Relaxed point defects in CuLiO2 (C2/m)

Each is one defect in a periodic cell, named by the atoms that it adds and removes. Nearby atoms may have rearranged, and its site needn't be the most stable one. Unless it was free, the lattice is the bulk crystal's, which may come from another functional.

One O vacancy (Cu24Li24O47), relaxed in r2SCAN:
95
Lattice="8.6703 0 -4.9735 0.1718 5.3857 -9.6565 -8.3267 21.5429 -14.3395" pbc="T T T"
O 0.516 24.28 -26.01
O -2.252 25.591 -25.971
Cu 0.802 22.908 -24.81
Cu -2.019 24.235 -24.762
O 1.072 21.543 -23.618
O -1.797 22.888 -23.551
O -4.65 24.243 -23.511
Li 2.192 20.199 -22.421
Li -0.634 21.543 -22.371
Li -3.528 22.888 -22.328
Li -6.439 24.24 -22.224
O 0.477 20.204 -21.139
O -2.393 21.543 -21.148
O -5.263 22.892 -21.09
Cu 0.733 18.858 -19.935
Cu -2.141 20.196 -19.943
Cu -4.998 21.543 -19.886
O 3.849 13.457 -18.828
O 0.979 17.503 -18.743
O -1.888 18.846 -18.734
O -4.721 20.193 -18.687
O -1.866 21.543 -18.736
Li 5.003 12.13 -17.65
Li 2.105 16.157 -17.574
Li -0.798 20.028 -17.591
Li 2.059 13.46 -17.541
Li -0.722 14.841 -17.511
Li -0.722 17.474 -17.511
Li -3.613 18.835 -17.5
Li -3.58 21.543 -17.503
O 6.108 10.771 -16.461
O 3.209 12.108 -16.407
O 0.344 13.42 -16.354
O 3.236 14.808 -16.407
O 0.371 16.157 -16.358
O -2.475 14.809 -16.309
O -2.475 17.505 -16.309
O -5.322 18.848 -16.267
O -5.298 21.543 -16.283
Cu 6.361 9.427 -15.255
Cu 3.477 10.771 -15.194
Cu 3.489 13.461 -15.202
Cu 0.63 14.792 -15.153
Cu 0.639 12.09 -15.088
Cu -2.191 13.465 -15.105
Cu -2.222 16.157 -15.102
Cu -5.077 17.504 -15.054
Cu -5.048 20.195 -15.075
Cu -7.956 21.543 -14.953
O 6.61 8.083 -14.051
O 3.758 9.425 -13.995
O 3.758 12.118 -13.995
O 0.912 10.771 -13.934
O -1.935 12.12 -13.893
O 0.91 13.525 -13.883
O -1.969 14.812 -13.894
O -4.83 16.157 -13.845
O -7.698 20.214 -13.729
Li 4.885 8.094 -12.817
Li 2.017 9.41 -12.754
Li 2.017 12.133 -12.754
Li -0.815 10.771 -12.696
Li -0.797 13.477 -12.703
Li -3.7 14.812 -12.671
O 6.075 6.724 -11.632
O 3.176 8.08 -11.584
O 3.165 10.771 -11.575
O 0.311 9.413 -11.495
O 0.311 12.129 -11.495
O -2.569 13.46 -11.49
Cu 6.328 5.386 -10.418
Cu 3.451 6.734 -10.392
Cu 3.421 9.425 -10.371
Cu 0.561 8.071 -10.278
Cu 0.564 10.771 -10.297
Cu -2.309 12.115 -10.281
O 6.564 4.037 -9.21
O 3.748 5.386 -9.197
O 0.808 9.426 -9.086
O -2.051 10.771 -9.074
O 0.801 6.714 -9.046
Li 2.165 5.386 -8.066
Li 7.701 2.68 -8.02
Li 4.831 4.027 -7.993
Li -0.97 6.901 -7.934
Li -3.781 10.771 -7.838
O 5.929 2.697 -6.807
O 3.037 4.049 -6.751
Cu 6.186 1.347 -5.603
Cu 3.317 2.696 -5.546
Cu 0.468 4.067 -5.431
O 3.606 1.35 -4.348
O 0.738 2.632 -4.227
Li 1.848 1.344 -3.108
O 0.134 1.339 -1.826
